Relaxed point defects in SrGeO3 (C2/c)

Each is one defect in a periodic cell, named by the atoms that it adds and removes. Nearby atoms may have rearranged, and its site needn't be the most stable one. Unless it was free, the lattice is the bulk crystal's, which may come from another functional.

One Ge vacancy (Ge17O54Sr18, charge -4), loosely relaxed in r2SCAN:
89
Lattice="-4.0967 0 10.4945 12.5624 0 -0.002 6.2812 10.9085 -0.001" pbc="T T T"
Sr 15.729 9.055 0.004
Sr 11.599 1.872 0.136
Sr 13.625 5.333 0.149
Sr 9.422 5.427 0.149
Sr 11.474 9.032 0.055
O 7.429 6.624 0.976
O 13.757 10.21 0.973
O 17.823 10.37 0.988
O 9.045 3.093 1.131
O 5.224 3.239 1.055
O 15.661 6.581 1.058
O 11.295 6.904 1.066
O 9.22 10.19 1.128
O 3.776 1.467 2.637
O 6.72 1.452 2.577
O 11.286 2.124 2.579
Ge 5.253 2.521 2.624
O 13.226 5.48 2.592
Ge 11.628 6.168 2.628
Ge 6.902 6.938 2.602
O 6.743 8.737 2.635
O 16.333 8.732 2.636
Ge 5.254 9.802 2.625
O 11.531 9.836 2.617
Ge 13.188 10.566 2.575
Ge 9.906 3.178 2.666
O 10.228 4.984 2.655
O 5.272 6.163 2.666
Ge 3.602 6.912 2.683
Ge 9.873 10.578 2.674
O 13.818 10.2 4.137
O 5.317 3.208 4.202
O 7.551 6.582 4.163
O 11.354 6.941 4.176
O 5.293 10.394 4.246
O 9.198 3.056 4.276
O 3.124 6.615 4.324
O 9.331 10.223 4.283
O 1.22 2.918 4.604
Sr -0.795 1.895 5.048
Sr 1.133 5.159 5.014
Sr 9.498 5.466 5.196
Sr 11.553 9.041 5.247
Sr 7.393 1.848 5.298
Sr 3.069 1.877 5.259
Sr 5.364 5.404 5.279
Sr 7.379 9.086 5.267
Sr 15.724 9.163 5.268
O 11.617 4.429 6.204
O 9.364 0.431 6.281
O 5.445 0.632 6.262
O 3.43 4.064 6.324
O 9.43 7.721 6.328
O 5.459 7.931 6.25
O 13.49 8.142 6.344
O 0.88 0.496 6.376
O 7.224 4.324 6.373
O -1.571 2.198 7.751
Ge 11.115 4.01 7.815
O 1.773 5.829 7.768
O 3.217 8.365 7.834
Ge 4.858 0.337 7.864
O 3.182 1.057 7.883
Ge 9.512 1.157 7.852
O 8.005 2.173 7.869
Ge 3.255 4.794 7.87
O 9.476 4.794 7.877
Ge 1.564 7.617 7.851
Ge 4.876 7.649 7.861
Ge 9.495 8.342 7.94
O 10.956 9.433 7.91
Ge 1.531 0.285 7.956
Ge 7.862 3.98 7.963
O 4.718 5.86 7.959
O 8.014 9.387 8.02
O -2.927 0.267 9.325
O -0.617 4.382 9.281
O 5.469 0.712 9.439
O 3.165 4.098 9.448
O 5.457 8.097 9.42
O 7.095 4.383 9.451
O 9.568 7.647 9.518
O 1.018 7.911 9.479
O 0.986 0.682 9.554
O 9.528 3.013 10.401
Sr -1.066 1.886 10.472
Sr 3.257 1.887 10.478
Sr 1.127 5.434 10.482
Sr 3.255 9.116 10.473

One interstitial O atom (Ge18O55Sr18, charge -2), loosely relaxed in r2SCAN:
91
Lattice="-4.0967 0 10.4945 12.5624 0 -0.002 6.2812 10.9085 -0.001" pbc="T T T"
Sr 11.51 1.808 0.037
Sr 7.354 1.887 0.016
Sr 5.241 5.401 0.034
Sr 15.734 9.094 0.007
Sr 13.574 5.535 0.148
Sr 3.138 1.719 0.185
O 7.447 6.601 0.923
O 13.703 2.942 0.96
O 5.311 3.19 1.04
O 11.505 6.837 0.963
O 9.292 10.189 1.028
O 13.766 10.23 0.951
O 17.837 10.462 1.02
O 9.252 3.013 1.079
O 15.606 6.608 1.083
O 3.825 1.358 2.618
O 6.766 1.418 2.596
Ge 5.221 2.417 2.606
O 11.496 2.593 2.601
Ge 9.886 3.415 2.648
Ge 13.146 3.407 2.562
O 12.949 5.15 2.59
O 9.881 5.222 2.629
O 5.358 6.256 2.596
Ge 10.972 6.705 2.618
Ge 7.088 6.968 2.589
O 6.82 8.776 2.619
O 16.386 8.763 2.641
O 11.616 9.614 2.593
Ge 5.318 9.795 2.62
Ge 9.784 9.775 2.648
Ge 13.173 10.528 2.564
Ge 3.697 6.947 2.653
O 9.543 7.923 2.659
O 1.2 2.916 4.127
O 13.826 10.197 4.141
O 5.361 3.181 4.173
O 7.474 6.54 4.224
O 11.579 6.84 4.249
O 5.321 10.504 4.196
O 9.342 3.032 4.263
O 3.114 6.604 4.257
O 9.373 10.203 4.295
Sr 13.582 5.485 5.048
Sr 3.161 1.787 5.051
Sr -0.939 1.838 5.205
Sr 7.384 1.851 5.196
Sr 5.329 5.384 5.169
Sr 15.742 9.151 5.23
Sr 9.451 5.503 5.275
Sr 7.417 9.064 5.252
Sr 11.625 9.075 5.263
O 5.464 0.682 6.233
O 3.203 4.019 6.22
O 5.416 7.971 6.179
O 9.496 0.457 6.278
O 0.944 0.694 6.308
O 7.229 4.334 6.343
O 11.712 4.341 6.253
O 9.484 7.703 6.324
O 13.528 7.997 6.301
Ge 4.876 0.382 7.835
Ge 3.204 4.727 7.79
O 1.736 5.795 7.833
O 4.683 5.801 7.787
Ge 4.864 7.601 7.779
O 3.217 8.361 7.847
Ge 1.573 0.38 7.887
O 3.225 1.123 7.866
Ge 9.53 1.142 7.869
O -1.564 2.196 7.86
O 8.04 2.179 7.895
Ge 7.863 3.985 7.915
Ge 11.165 4.005 7.872
O 9.502 4.749 7.886
Ge 1.57 7.592 7.871
Ge 9.519 8.416 7.893
O 8.042 9.474 7.87
O 10.993 9.475 7.869
O 5.51 7.961 9.34
O -3.025 0.412 9.438
O 5.503 0.728 9.411
O 3.252 4.071 9.392
O -0.779 4.378 9.437
O 1 0.692 9.494
O 7.267 4.305 9.511
O 9.538 7.739 9.481
O 1.005 7.94 9.475
Sr 7.41 9.069 10.443
Sr 5.322 5.461 10.455
Sr 3.291 9.099 10.451

One interstitial O atom (Ge18O55Sr18, charge -1, atomic moments summing to 0.8 μB), loosely relaxed in r2SCAN:
91
Lattice="-4.0967 0 10.4945 12.5624 0 -0.002 6.2812 10.9085 -0.001" pbc="T T T"
Sr 11.493 1.81 0.031
Sr 5.205 5.372 0.035
Sr 3.12 1.756 0.108
Sr 13.584 5.537 0.053
O 7.442 6.59 0.941
O 11.485 6.842 0.92
O 13.849 10.302 0.945
O 13.724 3.054 0.984
O 9.349 10.112 1.005
O 17.823 10.472 1.027
O 9.247 3.002 1.077
O 5.162 3.127 1.054
O 15.566 6.578 1.084
O 3.873 1.156 2.622
O 6.804 1.479 2.6
Ge 5.205 2.352 2.612
O 11.497 2.602 2.605
Ge 9.865 3.398 2.648
Ge 13.101 3.471 2.564
O 9.905 5.209 2.626
O 12.791 5.231 2.592
O 5.296 6.194 2.61
Ge 11.215 6.493 2.611
Ge 6.978 6.934 2.58
O 9.822 8.001 2.637
O 6.785 8.743 2.601
O 16.373 8.739 2.632
O 11.73 9.703 2.604
Ge 5.296 9.785 2.616
Ge 9.949 10.09 2.646
Ge 13.292 10.586 2.568
Ge 3.644 6.93 2.654
O 1.229 3.043 4.107
O 5.211 3.122 4.171
O 7.492 6.553 4.189
O 13.925 10.272 4.151
O 5.318 10.485 4.196
O 9.335 3.022 4.265
O 3.071 6.59 4.259
O 11.539 6.846 4.293
O 9.412 10.13 4.314
Sr 3.129 1.806 5.118
Sr -0.963 1.822 5.208
Sr 7.397 1.83 5.221
Sr 5.291 5.351 5.18
Sr 13.593 5.486 5.153
Sr 7.41 9.05 5.24
Sr 15.768 9.137 5.249
Sr 9.439 5.5 5.278
Sr 11.649 9.087 5.269
O 5.454 0.686 6.211
O 3.162 4.026 6.248
O 11.691 4.325 6.243
O 5.423 7.924 6.179
O 9.507 0.443 6.293
O 0.95 0.718 6.289
O 7.208 4.317 6.327
O 9.469 7.701 6.319
O 13.538 7.989 6.315
Ge 4.874 0.387 7.817
O 3.222 1.131 7.836
Ge 3.182 4.729 7.823
O 4.67 5.781 7.807
Ge 4.873 7.581 7.788
Ge 1.567 0.388 7.872
Ge 9.519 1.13 7.881
O -1.572 2.186 7.871
O 8.029 2.168 7.883
Ge 7.838 3.972 7.902
Ge 11.141 3.994 7.859
O 9.48 4.741 7.883
O 1.715 5.797 7.853
Ge 1.578 7.6 7.89
O 3.231 8.354 7.856
Ge 9.514 8.43 7.88
O 8.035 9.487 7.862
O 10.993 9.483 7.857
O 5.52 7.944 9.347
O 5.497 0.749 9.39
O 3.209 4.072 9.425
O -0.809 4.361 9.431
O -3.031 0.436 9.469
O 0.998 0.713 9.478
O 7.254 4.294 9.502
O 9.542 7.758 9.472
O 1.023 7.943 9.498
Sr 7.424 9.077 10.433
Sr 3.262 1.876 10.485
Sr 5.316 5.457 10.455
Sr 3.293 9.099 10.459
Sr 11.651 9.1 10.479

One interstitial Sr atom (Ge18O54Sr19, charge +2), loosely relaxed in r2SCAN:
91
Lattice="-4.0967 0 10.4945 12.5624 0 -0.002 6.2812 10.9085 -0.001" pbc="T T T"
O 5.252 3.193 1.02
O 7.455 6.563 0.955
O 11.529 6.811 1.009
O 13.769 10.214 0.952
O 13.767 2.826 1.056
O 9.251 2.935 1.064
O 15.514 6.556 1.058
O 17.944 10.551 1.123
O 9.158 10.193 1.176
Sr 1.089 0.586 2.542
O 3.833 1.389 2.552
O 6.744 1.423 2.597
Ge 5.281 2.495 2.6
O 11.539 2.582 2.584
Ge 9.861 3.289 2.642
Ge 13.149 3.42 2.581
O 10.071 5.092 2.629
O 5.22 6.167 2.602
Ge 11.515 6.188 2.616
Ge 3.551 6.874 2.646
Ge 6.892 6.876 2.564
O 6.681 8.685 2.587
O 16.222 8.718 2.617
Ge 5.15 9.662 2.605
O 11.63 9.685 2.62
Ge 10.058 10.486 2.638
Ge 13.269 10.537 2.575
O 13.064 5.179 2.657
O 1.253 2.686 4.017
O 7.508 6.539 4.142
O 5.438 10.544 4.08
O 5.257 3.16 4.193
O 11.543 6.855 4.205
O 13.844 10.208 4.168
O 9.203 10.3 4.15
O 9.327 2.936 4.253
O 3.023 6.588 4.267
Sr 5.292 5.388 5.219
Sr 9.418 5.465 5.228
Sr -1.045 1.778 5.309
Sr 7.377 1.8 5.25
Sr 3.218 1.89 5.313
Sr 13.618 5.547 5.308
Sr 7.392 8.974 5.279
Sr 11.625 9.037 5.271
Sr 15.683 9.092 5.308
O 5.4 0.646 6.199
O 11.694 4.293 6.189
O 9.47 7.702 6.236
O 5.384 7.93 6.183
O 9.49 0.406 6.319
O 0.929 0.69 6.299
O 3.124 4.108 6.253
O 7.202 4.309 6.312
O 13.504 7.964 6.344
Ge 4.85 0.315 7.814
O 3.204 1.078 7.849
Ge 11.128 3.997 7.805
O 9.48 4.751 7.836
O 4.685 5.788 7.834
Ge 4.865 7.589 7.805
Ge 9.488 8.376 7.826
O 8.007 9.422 7.84
O 10.976 9.414 7.828
Ge 1.549 0.324 7.87
Ge 9.492 1.106 7.904
O -1.605 2.189 7.861
O 8.011 2.16 7.877
Ge 7.837 3.971 7.883
Ge 3.19 4.755 7.857
O 1.708 5.812 7.904
Ge 1.556 7.613 7.929
O 3.212 8.35 7.864
O 5.463 0.645 9.396
O 3.228 4.049 9.431
O -0.813 4.351 9.385
O 9.509 7.702 9.419
O 5.495 7.952 9.375
O -3.029 0.442 9.505
O 1.007 0.624 9.495
O 7.299 4.293 9.506
O 1.016 7.966 9.539
Sr 7.292 1.817 10.418
Sr -0.851 1.925 10.384
Sr 9.524 5.505 10.421
Sr 3.292 9.035 10.393
Sr 7.43 9.007 10.427
Sr 11.552 9.031 10.421
Sr 3.255 1.835 10.459
Sr 1.115 5.406 10.491
Sr 5.316 5.423 10.467

One interstitial Ge atom (Ge19O54Sr18, charge +4), loosely relaxed in r2SCAN:
91
Lattice="-4.0967 0 10.4945 12.5624 0 -0.002 6.2812 10.9085 -0.001" pbc="T T T"
Sr 3.119 1.813 0.001
Sr 11.515 1.864 0.009
O 7.417 6.542 0.945
Ge 13.611 7.891 0.888
O 13.742 2.879 1.023
O 9.231 2.992 1.042
O 5.262 3.173 1.01
O 13.733 9.645 1.138
O 9.107 10.271 1.143
O 17.927 10.59 1.084
O 14.992 6.883 1.333
O 12.023 7.2 1.263
O 6.736 1.264 2.335
O 10.192 5.217 2.311
O 5.057 6.264 2.346
Ge 6.809 6.895 2.525
O 16.329 8.887 2.512
O 11.412 9.745 2.538
Ge 5.306 2.44 2.569
O 11.492 2.578 2.625
Ge 13.175 3.227 2.631
Ge 9.875 3.398 2.592
O 13.088 5.06 2.564
O 6.71 8.701 2.611
O 3.79 1.449 2.657
Ge 11.661 6.118 2.705
Ge 5.322 9.857 2.657
Ge 13.043 10.441 2.68
Ge 9.782 10.576 2.71
Ge 3.568 7.134 2.753
O 5.45 3.108 4.149
O 7.363 6.461 4.101
O 1.225 2.897 4.201
O 9.271 3.187 4.196
O 13.713 10.107 4.208
O 3.054 6.736 4.336
O 11.561 6.801 4.265
O 9.311 10.211 4.329
O 5.301 10.467 4.261
Sr 3.158 1.831 5.245
Sr 5.307 5.358 5.21
Sr -0.972 1.796 5.26
Sr 7.403 1.88 5.282
Sr 1.109 5.441 5.285
Sr 9.355 5.521 5.287
Sr 11.534 9.024 5.34
Sr 7.321 9.083 5.271
Sr 15.72 9.206 5.366
O 9.444 0.547 6.243
O 5.415 0.638 6.228
O 3.18 4.068 6.19
O 11.703 4.305 6.188
O 5.402 7.975 6.246
O 7.208 4.353 6.341
O 0.92 0.604 6.358
O 13.449 7.997 6.368
O 9.453 7.693 6.472
Ge 4.845 0.415 7.839
Ge 11.172 3.974 7.796
Ge 3.202 4.747 7.772
O 1.72 5.791 7.834
O 4.692 5.77 7.782
Ge 4.82 7.573 7.821
Ge 1.548 0.367 7.938
O 3.188 1.135 7.88
Ge 9.488 1.151 7.865
O -1.571 2.177 7.886
O 7.999 2.203 7.924
Ge 7.835 4.003 7.906
O 9.509 4.72 7.863
Ge 1.538 7.592 7.909
O 3.183 8.352 7.887
Ge 9.482 8.464 7.999
O 10.938 9.498 8.046
O 8.007 9.448 8.12
O -3.048 0.409 9.425
O 5.479 0.807 9.408
O 3.218 4.08 9.37
O -0.798 4.34 9.401
O 5.393 7.852 9.441
O 7.345 4.377 9.544
O 0.992 7.886 9.542
O 0.996 0.707 9.554
O 9.566 7.612 9.611
Sr 3.235 1.963 10.414
Sr 9.625 5.043 10.387
Sr 1.225 5.334 10.4
Sr 5.199 5.348 10.373
Sr 6.886 9.309 10.434
Sr 12.041 9.489 10.388
Sr 3.21 9.101 10.474

One interstitial Ge atom (Ge19O54Sr18, charge +2), relaxed in r2SCAN:
91
Lattice="-4.0967 0 10.4945 12.5624 0 -0.002 6.2812 10.9085 -0.001" pbc="T T T"
O 13.789 2.958 0.901
O 5.223 3.235 0.977
O 15.536 6.565 1.005
O 13.754 10.242 0.963
O 17.816 10.464 1.024
O 9.309 2.943 1.064
O 8 6.914 1.312
O 10.978 7.112 1.334
O 9.317 9.592 1.382
O 3.762 1.368 2.311
O 12.959 5.153 2.261
O 5.316 6.193 2.322
Ge 9.438 7.865 2.282
Ge 5.215 2.495 2.538
Ge 13.22 3.34 2.491
O 6.721 1.487 2.574
O 11.593 2.541 2.599
Ge 3.628 6.909 2.568
O 16.325 8.715 2.592
Ge 5.209 9.809 2.626
Ge 13.25 10.595 2.588
Ge 9.912 3.229 2.662
O 10.074 5.04 2.71
Ge 11.531 6.093 2.714
Ge 6.859 6.968 2.71
O 6.687 8.753 2.689
O 11.602 9.828 2.69
Ge 9.966 10.564 2.754
O 1.319 3.123 4.071
O 5.116 3.139 4.134
O 3.161 6.508 4.186
O 13.885 10.26 4.154
O 5.223 10.494 4.207
O 9.339 2.878 4.256
O 7.342 6.485 4.285
O 11.738 6.757 4.281
O 9.352 10.391 4.355
Sr -0.98 1.791 5.204
Sr 7.378 1.769 5.25
Sr 3.13 1.907 5.28
Sr 5.263 5.341 5.279
Sr 1.173 5.461 5.274
Sr 9.379 5.481 5.255
Sr 11.636 9.043 5.28
Sr 15.756 9.125 5.253
Sr 7.357 9.153 5.284
O 11.71 4.316 6.119
O 5.408 0.662 6.221
O 5.42 7.961 6.228
O 9.46 0.416 6.297
O 0.935 0.75 6.326
O 3.198 4.077 6.341
O 7.179 4.244 6.319
O 9.481 7.718 6.253
O 13.56 8.006 6.33
Ge 11.14 3.983 7.712
Ge 4.858 0.352 7.834
O -1.567 2.185 7.788
O 9.487 4.722 7.774
Ge 9.486 8.397 7.841
O 8.025 9.479 7.841
Ge 1.563 0.377 7.893
O 3.212 1.131 7.891
Ge 9.528 1.114 7.869
O 8.038 2.151 7.935
Ge 7.842 3.948 7.884
Ge 3.22 4.797 7.907
O 1.734 5.836 7.872
O 4.708 5.832 7.887
Ge 1.596 7.647 7.909
Ge 4.904 7.645 7.852
O 3.244 8.394 7.91
O 10.967 9.445 7.881
O -0.812 4.354 9.298
O 5.491 0.705 9.406
O 9.443 7.699 9.432
O 5.528 7.997 9.426
O -2.923 0.471 9.478
O 0.995 0.647 9.519
O 3.228 4.16 9.521
O 7.344 4.353 9.503
O 1.056 7.946 9.541
Sr -0.892 1.984 10.347
Sr 9.646 5.429 10.329
Sr 5.333 5.321 10.421
Sr 1.021 5.41 10.393
Sr 7.499 9.111 10.398
Sr 3.177 9.2 10.416
Sr 7.417 1.776 10.49
Sr 3.285 1.865 10.478
Sr 11.616 9.112 10.466

One interstitial Ge atom (Ge19O54Sr18, charge +3, atomic moments summing to 0.7 μB), loosely relaxed in r2SCAN:
91
Lattice="-4.0967 0 10.4945 12.5624 0 -0.002 6.2812 10.9085 -0.001" pbc="T T T"
Sr 3.107 1.818 0.004
Sr 11.514 1.848 0.01
O 13.729 2.919 1.004
O 9.227 2.972 1.048
O 5.223 3.189 1.016
O 7.436 6.551 0.952
O 13.713 9.856 1.037
O 11.922 7.081 1.145
O 9.144 10.255 1.129
O 17.911 10.566 1.081
O 15.181 6.784 1.2
Ge 13.635 7.921 1.156
O 6.726 1.346 2.403
O 10.14 5.192 2.363
O 5.134 6.218 2.426
Ge 6.853 6.898 2.545
O 16.353 8.83 2.526
Ge 5.271 2.468 2.582
O 11.494 2.571 2.62
Ge 13.167 3.254 2.617
Ge 9.868 3.377 2.601
O 13.053 5.077 2.582
O 6.737 8.705 2.61
O 11.447 9.773 2.553
Ge 13.088 10.492 2.633
O 3.769 1.451 2.656
Ge 11.612 6.143 2.664
Ge 3.586 7.057 2.706
Ge 5.322 9.827 2.653
Ge 9.807 10.568 2.701
O 7.423 6.495 4.125
O 1.223 2.905 4.185
O 5.389 3.134 4.167
O 9.279 3.141 4.21
O 11.525 6.815 4.238
O 13.733 10.178 4.187
O 3.058 6.694 4.301
O 9.316 10.2 4.317
O 5.303 10.453 4.253
Sr -0.975 1.784 5.247
Sr 3.149 1.836 5.244
Sr 5.304 5.376 5.207
Sr 7.387 1.858 5.252
Sr 1.097 5.451 5.26
Sr 9.384 5.518 5.293
Sr 11.537 9.033 5.322
Sr 7.346 9.07 5.293
Sr 15.709 9.184 5.306
O 9.448 0.515 6.24
O 5.402 0.646 6.227
O 3.162 4.065 6.207
O 11.7 4.301 6.19
O 5.407 7.953 6.232
O 7.2 4.342 6.329
O 13.453 7.99 6.346
O 0.925 0.612 6.354
O 9.469 7.645 6.564
Ge 4.842 0.408 7.842
Ge 11.163 3.966 7.798
Ge 3.185 4.748 7.788
O 1.708 5.798 7.838
O 4.675 5.774 7.793
Ge 4.818 7.578 7.812
Ge 1.551 0.361 7.936
O 3.188 1.137 7.888
Ge 9.483 1.136 7.855
O -1.579 2.167 7.872
O 7.993 2.183 7.902
Ge 7.824 3.983 7.893
O 9.497 4.703 7.859
Ge 1.541 7.602 7.895
O 3.185 8.362 7.857
O 10.952 9.496 8.026
Ge 9.498 8.443 8.087
O 8.017 9.449 8.091
O -3.055 0.413 9.425
O 5.484 0.803 9.406
O 3.202 4.083 9.389
O -0.809 4.338 9.397
O 5.393 7.874 9.426
O 0.98 0.713 9.543
O 7.318 4.35 9.524
O 1.011 7.907 9.529
O 9.576 7.734 9.752
Sr 3.22 1.942 10.435
Sr 9.591 5.135 10.374
Sr 1.188 5.361 10.421
Sr 5.21 5.354 10.387
Sr 6.965 9.271 10.434
Sr 11.984 9.446 10.395
Sr 3.224 9.106 10.472

O in place of one Sr atom (Ge18O55Sr17, charge +2), loosely relaxed in r2SCAN:
90
Lattice="-4.0967 0 10.4945 12.5624 0 -0.002 6.2812 10.9085 -0.001" pbc="T T T"
Sr 3.091 1.815 0.016
Sr 5.198 5.435 0.019
Sr 9.409 5.465 0.004
Sr 13.662 5.541 0.028
O 13.692 2.966 0.945
O 7.439 6.66 0.942
O 13.726 10.258 0.936
O 5.224 3.174 1.004
O 11.49 6.848 1.025
O 9.263 2.904 1.07
O 9.263 10.202 1.065
O 15.526 6.847 1.152
O 17.869 10.579 1.168
O 3.792 1.421 2.613
O 6.736 1.442 2.592
Ge 5.262 2.487 2.594
O 11.523 2.503 2.581
Ge 13.144 3.287 2.572
O 10.059 5.07 2.595
O 12.994 5.098 2.568
Ge 11.518 6.138 2.604
O 5.248 6.237 2.617
Ge 6.921 6.925 2.57
O 11.541 9.766 2.58
Ge 9.895 10.522 2.645
Ge 13.179 10.544 2.562
Ge 9.889 3.259 2.657
Ge 3.64 7.065 2.729
O 6.826 8.765 2.715
Ge 5.418 9.864 2.721
O 16.513 8.879 2.938
O 1.429 3.065 4.059
O 7.574 6.489 4.109
O 13.792 10.169 4.135
O 9.146 3.035 4.202
O 5.269 3.198 4.172
O 11.552 6.82 4.193
O 3.054 6.652 4.303
O 9.353 10.165 4.255
O 5.464 10.416 4.569
O -0.343 0.706 5.225
Sr 3.215 1.898 5.151
Sr 1.115 5.416 5.214
Sr 5.298 5.396 5.232
Sr 9.494 5.389 5.249
Sr 7.571 8.734 5.229
Sr 11.615 9.035 5.217
Sr 7.369 1.781 5.261
Sr 15.629 9.092 5.355
O 0.946 0.415 5.921
O 5.351 0.698 6.17
O 5.44 7.909 6.212
O 3.194 4.08 6.285
O 7.221 4.382 6.349
O 11.718 4.517 6.315
O 9.536 7.616 6.303
O 9.241 0.356 6.362
O 13.496 7.973 6.359
O 3.01 1.022 7.609
O 7.964 9.363 7.742
Ge 1.42 0.219 7.766
Ge 4.741 0.368 7.752
Ge 4.876 7.595 7.825
O 10.935 9.472 7.838
Ge 9.489 1.183 7.854
O -1.59 2.2 7.915
O 8.006 2.234 7.902
Ge 7.842 4.034 7.929
Ge 11.139 3.993 7.858
Ge 3.209 4.764 7.874
O 9.493 4.769 7.911
O 1.726 5.809 7.921
O 4.703 5.791 7.871
Ge 1.555 7.61 7.935
O 3.22 8.341 7.888
Ge 9.508 8.36 7.86
O 0.809 0.613 9.316
O 5.305 0.799 9.331
O -3.079 0.466 9.446
O 5.489 7.973 9.397
O 3.221 4.069 9.46
O -0.823 4.356 9.456
O 7.279 4.354 9.543
O 9.497 7.763 9.474
O 0.993 7.989 9.535
Sr 7.334 1.821 10.447
Sr 3.291 9.135 10.445
Sr 3.232 1.86 10.473
Sr 7.378 9.04 10.489
Sr 11.587 9.146 10.468

O in place of one Sr atom (Ge18O55Sr17, charge -2), loosely relaxed in r2SCAN:
90
Lattice="-4.0967 0 10.4945 12.5624 0 -0.002 6.2812 10.9085 -0.001" pbc="T T T"
Sr 11.5 1.813 0.045
Sr 7.358 1.866 0.027
Sr 5.173 5.398 0.011
Sr 9.406 5.445 0.032
Sr 13.652 5.475 0.01
Sr 11.475 9.063 0.001
Sr 15.733 9.101 0.014
O 13.722 2.965 0.978
O 7.425 6.559 0.965
O 11.479 6.877 1.012
O 13.759 10.229 0.963
O 17.786 10.444 0.977
O 9.233 2.97 1.099
O 5.226 3.196 1.063
O 15.545 6.611 1.112
O 9.241 10.172 1.091
O 11.503 2.64 2.546
O 3.767 1.424 2.622
O 6.709 1.427 2.611
Ge 5.235 2.491 2.643
Ge 13.165 3.316 2.599
O 12.985 5.141 2.554
O 10.028 5.155 2.616
O 5.239 6.14 2.634
Ge 11.515 6.184 2.599
Ge 6.898 6.882 2.59
O 6.757 8.681 2.592
O 16.426 8.773 2.628
Ge 5.379 9.846 2.597
O 11.536 9.775 2.571
Ge 13.178 10.538 2.571
Ge 9.852 3.334 2.688
Ge 3.627 6.978 2.68
Ge 9.885 10.531 2.654
O 0.07 0.172 3.659
O 1.505 3.18 4.049
O 13.784 10.154 4.141
O 9.076 3.132 4.207
O 5.269 3.177 4.224
O 7.511 6.534 4.165
O 11.561 6.883 4.18
O 3.056 6.658 4.29
O 9.405 10.181 4.282
O 5.158 10.349 4.353
Sr 1.092 5.412 5.205
Sr 5.307 5.395 5.238
Sr 3.03 1.82 5.252
Sr 7.381 1.807 5.285
Sr 9.445 5.487 5.274
Sr 11.582 9.055 5.253
Sr 15.673 9.126 5.29
Sr 7.357 9.212 5.257
O 5.371 0.688 6.23
O 5.437 7.929 6.236
O 1.056 0.628 6.336
O 3.207 4.051 6.303
O 11.677 4.616 6.315
O 9.441 7.748 6.292
O 13.5 7.975 6.335
O 9.127 0.3 6.408
O 7.173 4.364 6.39
Ge 11.126 3.99 7.816
Ge 4.869 7.599 7.838
Ge 1.568 0.352 7.946
Ge 4.864 0.363 7.857
Ge 9.468 1.138 7.864
O -1.643 2.202 7.889
O 7.988 2.213 7.95
Ge 3.211 4.745 7.882
O 9.464 4.755 7.914
O 1.733 5.794 7.887
O 4.694 5.795 7.881
Ge 1.552 7.593 7.905
O 3.21 8.334 7.878
Ge 9.503 8.395 7.894
O 10.979 9.46 7.869
O 3.226 1.122 7.986
Ge 7.822 4.007 7.952
O 8.029 9.44 8.004
O 5.521 0.692 9.425
O -0.816 4.314 9.419
O 5.469 7.973 9.417
O -3.024 0.447 9.464
O 3.216 4.07 9.473
O 9.583 7.683 9.467
O 0.995 7.924 9.516
O 0.984 0.688 9.552
O 7.264 4.35 9.562
Sr -1.003 1.835 10.475
Sr 3.251 9.13 10.455

O in place of one Sr atom (Ge18O55Sr17, charge -4), loosely relaxed in r2SCAN:
90
Lattice="-4.0967 0 10.4945 12.5624 0 -0.002 6.2812 10.9085 -0.001" pbc="T T T"
Sr 7.312 1.869 0.035
Sr 5.17 5.399 0.045
Sr 15.708 9.085 -0.002
Sr 7.347 9.165 0.018
Sr 9.398 5.464 0.119
Sr 11.48 9.063 0.065
O 7.394 6.612 1.004
O 9.272 2.909 1.105
O 11.566 6.81 1.061
O 13.823 10.208 1.068
O 17.675 10.418 1.083
O 5.51 3.325 1.18
O 15.562 6.689 1.169
O 9.294 9.807 1.259
O 11.683 2.484 2.519
Ge 5.269 2.478 2.65
Ge 1.017 3.066 2.615
Ge 10.054 3.214 2.63
O 10.163 5.037 2.64
O 13.151 5.001 2.556
Ge 11.693 6.031 2.615
Ge 6.876 6.949 2.625
O 3.846 1.372 2.694
O 6.766 1.429 2.689
O 5.222 6.213 2.737
O 6.68 8.749 2.66
Ge 5.199 9.8 2.693
O 11.607 9.773 2.688
Ge 9.93 10.501 2.69
Ge 13.239 10.548 2.664
Ge 3.559 6.956 2.785
O 16.285 8.759 2.823
O 9.407 2.904 4.222
O 5.209 3.174 4.236
O 7.576 6.595 4.162
O 11.666 6.781 4.19
O 13.853 10.187 4.241
O 9.378 10.2 4.322
O 5.296 10.5 4.267
O 1.111 3.022 4.441
O 3.003 6.554 4.376
Sr 3.111 1.849 5.236
Sr 11.61 8.999 5.24
Sr 7.49 1.794 5.336
Sr -0.953 1.855 5.256
Sr 0.998 5.335 5.327
Sr 5.303 5.362 5.262
Sr 9.486 5.41 5.291
Sr 7.391 9.111 5.256
Sr 15.755 9.27 5.432
O 5.456 0.656 6.214
O 7.252 4.317 6.216
O 5.444 7.984 6.249
O 0.934 0.604 6.334
O 3.246 4.013 6.345
O 9.492 7.673 6.277
O 9.482 0.547 6.411
O 11.54 4.373 6.351
O 13.493 8.05 6.415
O -1.335 2.1 7.616
Ge 4.831 0.339 7.799
O 3.192 1.099 7.771
O 7.977 2.215 7.824
O 4.7 5.825 7.808
O 7.992 9.397 7.822
O 10.964 9.436 7.806
Ge 1.539 0.316 7.93
Ge 7.766 4.001 7.871
Ge 3.246 4.761 7.897
O 9.369 4.822 7.874
O 1.779 5.819 7.86
Ge 4.89 7.61 7.854
O 3.236 8.337 7.911
Ge 9.486 8.384 7.853
Ge 11.021 3.907 8.019
Ge 1.574 7.61 7.954
Ge 9.604 1.297 8.052
O 6.806 4.367 9.249
O -0.783 4.893 9.238
O -3.426 0.176 9.299
O 5.361 0.643 9.416
O 10.104 2.729 9.425
O 5.514 7.949 9.429
O 3.237 4.106 9.495
O 9.521 7.812 9.483
O 1.174 0.552 9.597
O 1.026 7.924 9.571
Sr 7.309 1.715 10.419
O 9.111 3.27 10.375
Sr 9.625 5.591 10.473
